Relaxed surfaces of Mn2Fe7Si3 (P21/m)

Miller indices refer to the conventional cell with roughly a = 8.5 Å, b = 4.2 Å, c = 8.9 Å, beta = 117.2°. A slab's termination, or an adsorbate's site, needn't be the most stable one. Unless it was free, the lattice is the bulk crystal's, which may come from another functional.

A (101) slab (42 Fe, 12 Mn and 18 Si atoms, net moment 145.7 μB), relaxed in r2SCAN:
72
Lattice="4.1566 0 0 0 14.8995 0 0 0 26.7875" pbc="T T F"
Mn 3.117 5.258 6.946
Mn 3.117 10.27 6.954
Fe 3.117 0.294 7.304
Si 3.117 2.75 7.289
Si 3.117 7.758 7.305
Si 3.117 12.764 7.302
Fe 1.039 1.688 8.074
Fe 1.039 6.672 8.112
Fe 1.039 11.658 8.111
Fe 1.039 4.186 8.155
Fe 1.039 9.168 8.184
Fe 1.039 14.163 8.207
Fe 3.117 6.219 9.403
Fe 3.117 11.177 9.4
Fe 3.117 1.241 9.457
Fe 3.117 3.79 9.471
Fe 3.117 8.733 9.494
Fe 3.117 13.691 9.507
Si 1.039 2.711 10.324
Si 1.039 12.669 10.338
Si 1.039 7.689 10.366
Mn 1.039 5.219 10.539
Mn 1.039 10.216 10.537
Fe 1.039 0.307 10.567
Mn 3.117 2.499 11.689
Fe 3.117 7.407 11.659
Mn 3.117 12.369 11.68
Si 3.117 0.007 11.804
Si 3.117 4.999 11.839
Si 3.117 9.896 11.823
Fe 1.039 8.958 12.738
Fe 1.039 13.899 12.717
Fe 1.039 1.499 12.783
Fe 1.039 3.974 12.753
Fe 1.039 6.519 12.792
Fe 1.039 11.43 12.78
Fe 3.117 3.469 14.008
Fe 3.117 5.942 14.05
Fe 3.117 8.38 13.995
Fe 3.117 10.926 14.034
Fe 3.117 13.4 14.004
Fe 3.117 1 14.07
Si 1.039 9.9 14.948
Si 1.039 5.003 14.964
Si 1.039 14.893 14.983
Mn 1.039 2.53 15.107
Fe 1.039 7.492 15.128
Mn 1.039 12.4 15.098
Mn 3.117 9.681 16.249
Fe 3.117 14.592 16.221
Mn 3.117 4.683 16.25
Si 3.117 2.23 16.45
Si 3.117 7.21 16.421
Si 3.117 12.189 16.463
Fe 1.039 1.208 17.28
Fe 1.039 6.167 17.294
Fe 1.039 11.109 17.317
Fe 1.039 13.658 17.331
Fe 1.039 3.722 17.387
Fe 1.039 8.68 17.385
Fe 3.117 0.736 18.581
Fe 3.117 5.732 18.603
Fe 3.117 10.713 18.632
Fe 3.117 3.241 18.677
Fe 3.117 8.227 18.675
Fe 3.117 13.211 18.713
Si 1.039 2.136 19.486
Si 1.039 7.141 19.482
Si 1.039 12.149 19.498
Fe 1.039 14.605 19.484
Mn 1.039 4.63 19.833
Mn 1.039 9.642 19.842

A (20-1) slab (42 Fe, 12 Mn and 18 Si atoms, net moment 143 μB), relaxed in r2SCAN:
72
Lattice="4.1566 0 0 0 15.9113 0 0 0 25.2307" pbc="T T F"
Mn 1.039 0.026 6.89
Mn 1.039 5.395 6.901
Fe 1.039 2.764 7.289
Fe 1.039 8.069 7.264
Fe 1.039 10.663 7.258
Fe 1.039 13.318 7.264
Si 3.117 4.046 7.415
Si 3.117 9.376 7.426
Si 3.117 14.599 7.397
Fe 3.117 1.472 7.464
Fe 3.117 6.778 7.539
Fe 3.117 11.996 7.486
Si 1.039 1.353 9.136
Si 1.039 6.657 9.181
Si 1.039 12.003 9.217
Fe 1.039 14.633 9.323
Fe 1.039 4.045 9.372
Fe 1.039 9.332 9.37
Fe 3.117 2.686 9.504
Fe 3.117 13.321 9.545
Mn 3.117 0.1 9.566
Fe 3.117 5.404 9.551
Fe 3.117 8.009 9.571
Mn 3.117 10.728 9.611
Fe 1.039 0.051 11.414
Fe 1.039 2.579 11.398
Fe 1.039 5.366 11.432
Mn 1.039 7.905 11.418
Mn 1.039 13.201 11.406
Fe 1.039 10.653 11.472
Fe 3.117 3.996 11.583
Si 3.117 6.637 11.75
Fe 3.117 9.318 11.654
Fe 3.117 14.62 11.657
Si 3.117 1.348 11.759
Si 3.117 11.954 11.826
Si 1.039 3.958 13.405
Si 1.039 9.274 13.481
Si 1.039 14.563 13.472
Fe 1.039 1.291 13.574
Fe 1.039 6.593 13.577
Fe 1.039 11.916 13.648
Mn 3.117 2.711 13.825
Fe 3.117 5.258 13.758
Mn 3.117 8.007 13.813
Fe 3.117 10.546 13.799
Fe 3.117 13.333 13.833
Fe 3.117 15.86 13.816
Mn 1.039 5.184 15.619
Fe 1.039 2.59 15.686
Fe 1.039 7.902 15.66
Fe 1.039 10.508 15.68
Fe 1.039 13.225 15.727
Mn 1.039 15.811 15.665
Fe 3.117 1.278 15.908
Fe 3.117 6.579 15.861
Fe 3.117 11.866 15.859
Si 3.117 3.909 16.014
Si 3.117 9.254 16.049
Si 3.117 14.559 16.095
Fe 1.039 3.915 17.745
Fe 1.039 9.134 17.692
Si 1.039 1.312 17.833
Si 1.039 6.535 17.805
Si 1.039 11.865 17.815
Fe 1.039 14.439 17.767
Fe 3.117 13.148 17.942
Fe 3.117 2.593 17.966
Fe 3.117 5.248 17.973
Fe 3.117 7.842 17.966
Mn 3.117 10.516 18.329
Mn 3.117 15.886 18.341

A (10-2) slab (42 Fe, 12 Mn and 18 Si atoms, net moment 142.1 μB), relaxed in r2SCAN:
72
Lattice="4.1566 0 0 0 15.1581 0 0 0 26.52" pbc="T T F"
Fe 3.117 1.713 7.225
Si 3.117 4.235 7.25
Fe 3.117 6.822 7.226
Si 3.117 9.301 7.287
Fe 3.117 11.829 7.25
Si 3.117 14.304 7.264
Mn 1.039 0.26 7.973
Mn 1.039 5.322 7.959
Fe 1.039 10.4 8.046
Fe 1.039 2.77 8.137
Fe 1.039 7.882 8.137
Fe 1.039 12.852 8.185
Fe 3.117 0.753 9.413
Fe 3.117 5.829 9.396
Fe 3.117 10.904 9.406
Mn 3.117 3.265 9.493
Mn 3.117 8.318 9.541
Fe 3.117 13.394 9.527
Si 1.039 4.323 10.311
Si 1.039 9.409 10.304
Si 1.039 14.437 10.289
Fe 1.039 1.718 10.405
Fe 1.039 6.742 10.403
Fe 1.039 11.818 10.436
Fe 3.117 4.695 11.589
Fe 3.117 14.796 11.63
Si 3.117 2.108 11.72
Si 3.117 7.087 11.722
Fe 3.117 9.749 11.651
Si 3.117 12.186 11.709
Mn 1.039 8.164 12.52
Mn 1.039 13.228 12.541
Fe 1.039 0.584 12.623
Fe 1.039 3.081 12.553
Fe 1.039 10.672 12.64
Fe 1.039 5.571 12.666
Fe 3.117 3.722 13.854
Fe 3.117 8.709 13.897
Fe 3.117 13.78 13.88
Mn 3.117 1.129 14
Fe 3.117 6.212 13.967
Mn 3.117 11.223 13.979
Si 1.039 2.206 14.798
Si 1.039 7.185 14.8
Si 1.039 12.265 14.811
Fe 1.039 4.598 14.931
Fe 1.039 9.655 14.89
Fe 1.039 14.702 14.869
Fe 3.117 2.551 16.117
Fe 3.117 7.575 16.115
Fe 3.117 12.633 16.084
Si 3.117 4.97 16.209
Si 3.117 10.014 16.231
Si 3.117 15.042 16.216
Mn 1.039 0.975 16.979
Mn 1.039 6.028 17.027
Fe 1.039 11.057 16.993
Fe 1.039 3.464 17.124
Fe 1.039 8.54 17.107
Fe 1.039 13.547 17.114
Fe 3.117 11.599 18.335
Fe 3.117 1.411 18.383
Fe 3.117 6.523 18.383
Mn 3.117 9.033 18.547
Fe 3.117 14.051 18.474
Mn 3.117 3.971 18.561
Si 1.039 15.15 19.233
Fe 1.039 2.471 19.294
Si 1.039 5.058 19.27
Fe 1.039 7.58 19.295
Si 1.039 10.147 19.256
Fe 1.039 12.622 19.27

A (010) slab (42 Fe, 12 Mn and 18 Si atoms, net moment 141.9 μB), relaxed in r2SCAN:
72
Lattice="8.5007 0 0 -4.0979 7.9542 0 0 0 24.6714" pbc="T T F"
Si 3.252 1.394 7.019
Si -0.892 3.929 6.99
Mn 5.473 5.262 7.007
Si 3.383 6.627 7.037
Mn 1.232 7.95 7.02
Fe 1.105 0.024 7.19
Fe 7.507 1.329 7.173
Fe 5.385 2.651 7.221
Fe 1.184 5.259 7.193
Fe -0.91 6.593 7.173
Fe 1.132 2.603 7.278
Fe 3.24 3.959 7.264
Mn 2.984 0.076 9.174
Fe 5.196 1.344 9.235
Fe 3.069 2.62 9.236
Mn -1.216 2.745 9.202
Si 5.084 3.986 9.22
Fe -1.142 5.29 9.182
Fe 3.097 5.385 9.227
Fe -3.227 6.644 9.223
Si 0.916 6.627 9.209
Fe 3.136 7.936 9.175
Si 0.795 1.318 9.275
Fe 1.033 3.996 9.288
Fe 1.161 0.025 11.325
Si 3.386 1.333 11.265
Fe 7.527 1.311 11.279
Fe 1.191 2.564 11.333
Fe 5.447 2.663 11.315
Si -0.766 3.99 11.269
Fe 3.269 3.97 11.297
Mn 5.534 5.212 11.302
Fe 1.24 5.361 11.326
Fe -0.889 6.616 11.273
Si 3.492 6.625 11.259
Mn 1.321 7.881 11.305
Fe 3.163 2.593 13.346
Fe 3.211 5.39 13.338
Fe 3.242 7.929 13.346
Mn 3.081 0.073 13.366
Si 0.91 1.329 13.413
Fe 5.292 1.338 13.398
Mn -1.131 2.743 13.37
Fe 1.133 3.984 13.375
Si 5.169 3.964 13.402
Fe -1.045 5.291 13.356
Fe -3.124 6.644 13.392
Si 1.016 6.622 13.407
Fe 7.63 1.31 15.449
Fe 1.305 2.569 15.445
Fe 3.369 3.958 15.383
Fe 1.334 5.334 15.436
Fe -0.793 6.61 15.437
Si 3.608 6.636 15.397
Fe 1.266 0.018 15.497
Si 3.487 1.327 15.462
Fe 5.545 2.664 15.489
Si -0.681 3.968 15.451
Mn 5.619 5.21 15.47
Mn 1.419 7.878 15.497
Fe 1.163 3.996 17.407
Fe 3.27 5.351 17.393
Fe 5.312 1.361 17.498
Fe 3.219 2.695 17.478
Fe -0.982 5.303 17.45
Fe -3.104 6.625 17.498
Fe 3.297 7.93 17.482
Si 1.02 1.327 17.634
Mn 3.17 0.004 17.651
Mn -1.071 2.692 17.664
Si 5.295 4.025 17.681
Si 1.151 6.56 17.653

A (100) slab (28 Fe, 8 Mn and 12 Si atoms, net moment 93.4 μB), relaxed in r2SCAN:
48
Lattice="4.1566 0 0 0 8.9478 0 0 0 28.9641" pbc="T T F"
Mn 1.039 2.175 7.241
Fe 1.039 6.74 7.355
Si 3.117 1.002 8.022
Fe 3.117 5.552 8.094
Si 1.039 4.367 8.386
Fe 1.039 8.898 8.501
Fe 3.117 3.272 9.077
Fe 3.117 7.713 9.105
Mn 1.039 6.437 9.746
Fe 1.039 2.061 9.779
Fe 3.117 0.872 10.469
Si 3.117 5.418 10.578
Si 1.039 8.625 10.847
Fe 1.039 4.208 10.912
Fe 3.117 3.031 11.645
Mn 3.117 7.623 11.709
Fe 1.039 6.294 12.233
Fe 1.039 1.744 12.251
Fe 3.117 5.188 12.999
Si 3.117 0.786 13.057
Si 1.039 3.894 13.312
Fe 1.039 8.443 13.429
Mn 3.117 2.966 14.246
Fe 3.117 7.346 14.224
Fe 1.039 1.601 14.741
Mn 1.039 5.982 14.718
Fe 3.117 0.505 15.536
Si 3.117 5.054 15.652
Si 1.039 8.162 15.908
Fe 1.039 3.76 15.965
Fe 3.117 2.654 16.731
Fe 3.117 7.204 16.713
Mn 1.039 1.325 17.255
Fe 1.039 5.916 17.319
Si 3.117 0.323 18.117
Fe 3.117 4.74 18.052
Si 1.039 3.529 18.386
Fe 1.039 8.075 18.495
Mn 3.117 2.511 19.218
Fe 3.117 6.886 19.185
Fe 1.039 1.235 19.859
Fe 1.039 5.676 19.887
Fe 3.117 0.05 20.463
Si 3.117 4.58 20.578
Fe 1.039 3.396 20.87
Si 1.039 7.946 20.942
Fe 3.117 2.207 21.609
Mn 3.117 6.773 21.723

A (101) slab (28 Fe, 8 Mn and 12 Si atoms, net moment 82 μB), relaxed in RPBE:
48
Lattice="4.1157 0 0 0 14.8903 0 0 0 22.2981" pbc="T T F"
Mn 3.087 5.545 7.033
Mn 3.087 10.525 7.045
Fe 3.087 0.572 7.248
Si 3.087 3.045 7.333
Si 3.087 8.045 7.433
Si 3.087 13.017 7.351
Fe 1.029 1.944 8.078
Fe 1.029 4.454 8.209
Fe 1.029 6.922 8.188
Fe 1.029 11.903 8.161
Fe 1.029 14.415 8.198
Fe 1.029 9.452 8.276
Fe 3.087 1.413 9.449
Fe 3.087 6.406 9.47
Fe 3.087 11.367 9.461
Fe 3.087 3.953 9.568
Fe 3.087 8.949 9.615
Fe 3.087 13.854 9.574
Si 1.029 2.868 10.376
Si 1.029 12.853 10.429
Fe 1.029 0.488 10.541
Si 1.029 7.876 10.47
Mn 1.029 5.395 10.572
Mn 1.029 10.401 10.552
Mn 3.087 2.505 11.726
Mn 3.087 12.389 11.746
Si 3.087 0.024 11.828
Fe 3.087 7.412 11.757
Si 3.087 5.031 11.922
Si 3.087 9.937 11.869
Fe 1.029 3.947 12.73
Fe 1.029 8.936 12.724
Fe 1.029 13.841 12.683
Fe 1.029 1.494 12.828
Fe 1.029 6.487 12.849
Fe 1.029 11.423 12.837
Fe 3.087 13.338 14.022
Fe 3.087 0.978 14.11
Fe 3.087 3.446 14.089
Fe 3.087 8.375 14.1
Fe 3.087 10.887 14.137
Fe 3.087 5.956 14.22
Si 1.029 9.773 14.947
Si 1.029 14.745 14.865
Si 1.029 4.854 14.966
Fe 1.029 7.327 15.05
Mn 1.029 2.355 15.265
Mn 1.029 12.265 15.253

A (101) slab with N added as an adsorbate (56 Fe, 16 Mn, 1 N and 24 Si atoms, net moment 159.8 μB), relaxed in RPBE with the first 48 atoms held:
97
Lattice="8.2314 0 0 0 14.8903 0 0 0 22.2981" pbc="T T F"
Mn 3.087 5.545 5.783
Mn 7.202 5.545 5.783
Mn 3.087 10.525 5.795
Mn 7.202 10.525 5.795
Fe 3.087 0.572 5.998
Fe 7.202 0.572 5.998
Si 3.087 3.045 6.083
Si 7.202 3.045 6.083
Si 3.087 13.017 6.101
Si 7.202 13.017 6.101
Si 3.087 8.045 6.183
Si 7.202 8.045 6.183
Fe 1.029 1.944 6.828
Fe 5.145 1.944 6.828
Fe 1.029 6.922 6.938
Fe 5.145 6.922 6.938
Fe 1.029 11.903 6.911
Fe 5.145 11.903 6.911
Fe 1.029 14.415 6.948
Fe 5.145 14.415 6.948
Fe 1.029 4.454 6.959
Fe 5.145 4.454 6.959
Fe 1.029 9.452 7.026
Fe 5.145 9.452 7.026
Fe 3.087 1.413 8.199
Fe 7.202 1.413 8.199
Fe 3.087 6.406 8.22
Fe 7.202 6.406 8.22
Fe 3.087 11.367 8.211
Fe 7.202 11.367 8.211
Fe 3.087 3.953 8.318
Fe 7.202 3.953 8.318
Fe 3.087 13.854 8.324
Fe 7.202 13.854 8.324
Fe 3.087 8.949 8.365
Fe 7.202 8.949 8.365
Si 1.029 2.868 9.126
Si 5.145 2.868 9.126
Si 1.029 7.876 9.22
Si 5.145 7.876 9.22
Si 1.029 12.853 9.179
Si 5.145 12.853 9.179
Fe 1.029 0.488 9.291
Fe 5.145 0.488 9.291
Mn 1.029 5.395 9.322
Mn 5.145 5.395 9.322
Mn 1.029 10.401 9.302
Mn 5.145 10.401 9.302
Mn 3.087 2.489 10.503
Mn 7.202 2.481 10.494
Fe 3.087 7.404 10.505
Fe 7.202 7.409 10.498
Mn 3.087 12.378 10.503
Mn 7.202 12.379 10.498
Si 3.087 0.007 10.566
Si 7.202 0.007 10.578
Si 3.087 5.022 10.642
Si 7.202 5.015 10.633
Si 3.087 9.929 10.62
Si 7.202 9.932 10.62
Fe 1.028 13.824 11.422
Fe 5.145 13.824 11.422
Fe 1.002 3.941 11.451
Fe 5.171 3.941 11.451
Fe 1.027 8.932 11.475
Fe 5.146 8.932 11.475
Fe 1.019 1.471 11.575
Fe 5.155 1.471 11.575
Fe 1.028 6.486 11.583
Fe 5.146 6.486 11.583
Fe 1.028 11.411 11.588
Fe 5.145 11.411 11.588
Fe 3.087 3.487 12.754
Fe 7.202 8.345 12.843
Fe 3.087 8.357 12.847
Fe 3.087 13.317 12.768
Fe 7.202 13.298 12.77
Fe 3.087 0.899 12.903
Fe 7.202 0.939 12.871
Fe 7.202 3.39 12.864
Fe 3.087 5.935 12.942
Fe 7.202 5.909 12.904
Fe 3.087 10.869 12.89
Fe 7.202 10.858 12.894
Si 0.982 14.707 13.601
Si 5.191 14.707 13.601
Si 0.989 4.837 13.674
Si 5.184 4.837 13.674
Si 1.031 9.751 13.702
Si 5.143 9.751 13.702
Fe 1.037 7.305 13.791
Fe 5.136 7.305 13.791
Mn 1.199 2.344 14.002
Mn 4.974 2.344 14.002
Mn 1.034 12.238 14.009
Mn 5.14 12.238 14.009
N 3.087 2.279 14.17

A (101) slab (56 Fe, 16 Mn and 24 Si atoms, net moment 164 μB), relaxed in RPBE with the first 48 atoms held:
96
Lattice="8.2314 0 0 0 14.8903 0 0 0 22.2981" pbc="T T F"
Mn 3.087 5.545 5.783
Mn 7.202 5.545 5.783
Mn 3.087 10.525 5.795
Mn 7.202 10.525 5.795
Fe 3.087 0.572 5.998
Fe 7.202 0.572 5.998
Si 3.087 3.045 6.083
Si 7.202 3.045 6.083
Si 3.087 13.017 6.101
Si 7.202 13.017 6.101
Si 3.087 8.045 6.183
Si 7.202 8.045 6.183
Fe 1.029 1.944 6.828
Fe 5.145 1.944 6.828
Fe 1.029 6.922 6.938
Fe 5.145 6.922 6.938
Fe 1.029 11.903 6.911
Fe 5.145 11.903 6.911
Fe 1.029 14.415 6.948
Fe 5.145 14.415 6.948
Fe 1.029 4.454 6.959
Fe 5.145 4.454 6.959
Fe 1.029 9.452 7.026
Fe 5.145 9.452 7.026
Fe 3.087 1.413 8.199
Fe 7.202 1.413 8.199
Fe 3.087 6.406 8.22
Fe 7.202 6.406 8.22
Fe 3.087 11.367 8.211
Fe 7.202 11.367 8.211
Fe 3.087 3.953 8.318
Fe 7.202 3.953 8.318
Fe 3.087 13.854 8.324
Fe 7.202 13.854 8.324
Fe 3.087 8.949 8.365
Fe 7.202 8.949 8.365
Si 1.029 2.868 9.126
Si 5.145 2.868 9.126
Si 1.029 7.876 9.22
Si 5.145 7.876 9.22
Si 1.029 12.853 9.179
Si 5.145 12.853 9.179
Fe 1.029 0.488 9.291
Fe 5.145 0.488 9.291
Mn 1.029 5.395 9.322
Mn 5.145 5.395 9.322
Mn 1.029 10.401 9.302
Mn 5.145 10.401 9.302
Mn 3.087 2.496 10.477
Mn 7.202 2.497 10.477
Fe 3.087 7.408 10.508
Fe 7.202 7.41 10.507
Mn 3.087 12.382 10.496
Mn 7.202 12.384 10.495
Si 3.087 0.018 10.576
Si 7.202 0.018 10.577
Si 3.087 9.933 10.619
Si 7.202 9.935 10.621
Si 3.087 5.025 10.667
Si 7.202 5.028 10.668
Fe 1.029 13.837 11.435
Fe 5.145 13.837 11.435
Fe 1.027 3.939 11.476
Fe 5.146 3.939 11.476
Fe 1.029 8.93 11.474
Fe 5.145 8.93 11.474
Fe 1.028 1.486 11.578
Fe 5.145 1.486 11.578
Fe 1.029 6.48 11.599
Fe 5.145 6.48 11.599
Fe 1.028 11.418 11.588
Fe 5.145 11.418 11.588
Fe 3.087 3.435 12.833
Fe 7.202 3.437 12.834
Fe 3.087 13.328 12.774
Fe 7.202 13.328 12.773
Fe 3.087 0.967 12.858
Fe 7.202 0.967 12.859
Fe 3.087 8.363 12.851
Fe 7.202 8.366 12.851
Fe 3.087 10.877 12.887
Fe 7.202 10.878 12.89
Fe 3.087 5.946 12.966
Fe 7.202 5.946 12.966
Si 1.03 14.736 13.617
Si 5.144 14.736 13.617
Si 1.029 4.843 13.71
Si 5.144 4.843 13.71
Si 1.029 9.764 13.697
Si 5.144 9.764 13.697
Fe 1.029 7.316 13.801
Fe 5.145 7.316 13.801
Mn 1.029 2.345 14.013
Mn 5.145 2.345 14.013
Mn 1.029 12.256 14.003
Mn 5.145 12.256 14.003
